Relaxed surfaces of NbTa2C2 (R-3m)

Miller indices refer to the conventional cell with roughly a = 3.1 Å, c = 22.4 Å. A slab's termination, or an adsorbate's site, needn't be the most stable one. Unless it was free, the lattice is the bulk crystal's, which may come from another functional.

A (01-15) slab (12 C, 6 Nb and 12 Ta atoms), relaxed in r2SCAN:
30
Lattice="3.1451 0 0 1.5726 8.7421 0 0 0 27.0252" pbc="T T F"
C 3.145 4.73 7.557
Ta 1.574 6.161 7.614
C 3.145 1.484 7.68
Nb 1.573 3.109 7.811
Ta 1.572 0.061 7.976
Ta 3.147 4.76 9.829
C 1.573 3.281 9.934
C 1.572 0.07 10.092
Nb 3.145 1.685 10.052
Ta 1.57 7.312 10.253
Ta 1.574 3.339 12.11
Nb 1.572 0.247 12.342
C 3.145 1.864 12.269
C 1.572 7.383 12.429
Ta 3.144 5.908 12.581
Ta 3.147 1.932 14.444
C 1.573 0.456 14.596
Nb 1.573 7.592 14.683
C 3.145 5.975 14.756
Ta 1.571 4.5 14.915
Ta 1.575 0.528 16.773
C 1.573 7.77 16.933
Nb 3.145 6.154 16.973
C 1.572 4.558 17.091
Ta 3.143 3.079 17.196
Ta 1.573 7.778 19.049
Nb 1.573 4.73 19.214
C 3.145 6.355 19.345
Ta 1.571 1.678 19.411
C 3.145 3.109 19.468

A (01-15) slab with C2 beyond the crystal's formula (22 C, 10 Nb and 20 Ta atoms), relaxed in r2SCAN:
52
Lattice="3.1451 0 0 0 17.4842 0 0 0 29.0286" pbc="T T F"
C 1.573 5.772 9.638
Ta 0 7.131 9.663
C 0 15.045 9.696
C 0 11.96 9.764
Ta 1.573 16.424 9.79
C 0 9.077 9.878
Nb 1.573 13.449 9.928
C 1.573 2.733 9.975
Ta 1.573 10.447 10.027
Nb 0 4.278 10.092
Ta 0 1.373 10.316
Ta 1.573 6.064 11.986
C 1.573 13.524 12.041
Ta 0 15.011 11.979
C 1.573 10.293 12.095
Nb 0 11.946 12.124
C 0 4.608 12.225
Ta 0 8.748 12.157
C 0 1.443 12.441
Nb 1.573 3.034 12.384
Ta 1.573 17.453 12.566
Ta 1.573 13.535 14.193
Nb 1.573 10.425 14.335
C 0 12.049 14.327
Ta 0 4.72 14.397
C 0 8.819 14.414
C 1.573 3.264 14.614
Ta 1.573 7.363 14.632
C 1.573 0.033 14.701
Nb 0 1.657 14.694
Ta 0 16.032 14.836
Ta 0 12.114 16.462
Nb 0 9.049 16.644
C 1.573 10.64 16.587
C 1.573 7.474 16.803
Nb 1.573 0.137 16.905
C 0 1.79 16.933
Ta 1.573 3.334 16.872
Ta 0 6.018 17.043
Ta 1.573 14.556 17.05
C 0 16.043 16.988
Ta 1.573 10.709 18.713
Nb 1.573 7.804 18.937
Ta 0 1.635 19.002
C 0 9.349 19.054
Nb 0 16.118 19.101
C 1.573 3.006 19.15
Ta 0 13.143 19.239
C 1.573 0.123 19.265
C 1.573 14.522 19.333
Ta 1.573 4.952 19.366
C 0 6.311 19.39

A (01-15) slab with NbTa2 beyond the crystal's formula (18 C, 10 Nb and 20 Ta atoms), relaxed in r2SCAN:
48
Lattice="6.2902 0 0 1.5726 8.7421 0 0 0 24.6974" pbc="T T F"
C 3.139 4.689 7.518
C 6.294 4.709 7.544
C 6.289 1.477 7.622
Ta 1.577 6.198 7.635
Ta 4.705 6.175 7.614
Nb 1.499 3.16 7.789
Nb 4.792 3.158 7.792
Ta 3.118 8.735 7.99
Ta 6.32 8.74 7.983
Ta 3.144 4.749 9.796
Ta 6.292 4.768 9.827
C 1.573 3.276 9.92
C 4.718 3.277 9.922
Nb 6.291 1.674 10.024
C 1.574 0.053 10.09
C 4.717 0.054 10.089
Nb 3.146 1.671 10.078
Ta 1.572 7.3 10.292
Ta 4.718 7.308 10.282
Ta 1.574 3.344 12.083
Ta 4.719 3.347 12.089
C 3.145 1.867 12.247
Nb 1.573 0.256 12.349
Nb 4.717 0.256 12.348
C 6.291 1.866 12.255
C 1.572 7.388 12.443
C 4.718 7.387 12.45
Ta 3.144 5.906 12.608
Ta 6.289 5.91 12.614
Ta 3.144 1.946 14.416
Ta 6.291 1.954 14.405
C 1.574 0.458 14.609
C 4.716 0.459 14.608
Nb 4.717 7.583 14.619
Nb 1.572 7.58 14.674
C 3.145 5.976 14.775
C 6.29 5.978 14.778
Ta 1.571 4.485 14.87
Ta 4.718 4.504 14.902
Ta 1.543 0.514 16.714
Ta 4.745 0.518 16.707
Nb 3.071 6.095 16.906
Nb 6.363 6.093 16.909
Ta 3.158 3.078 17.084
Ta 6.286 3.055 17.063
C 1.574 7.777 17.076
C 1.569 4.544 17.153
C 4.724 4.565 17.18
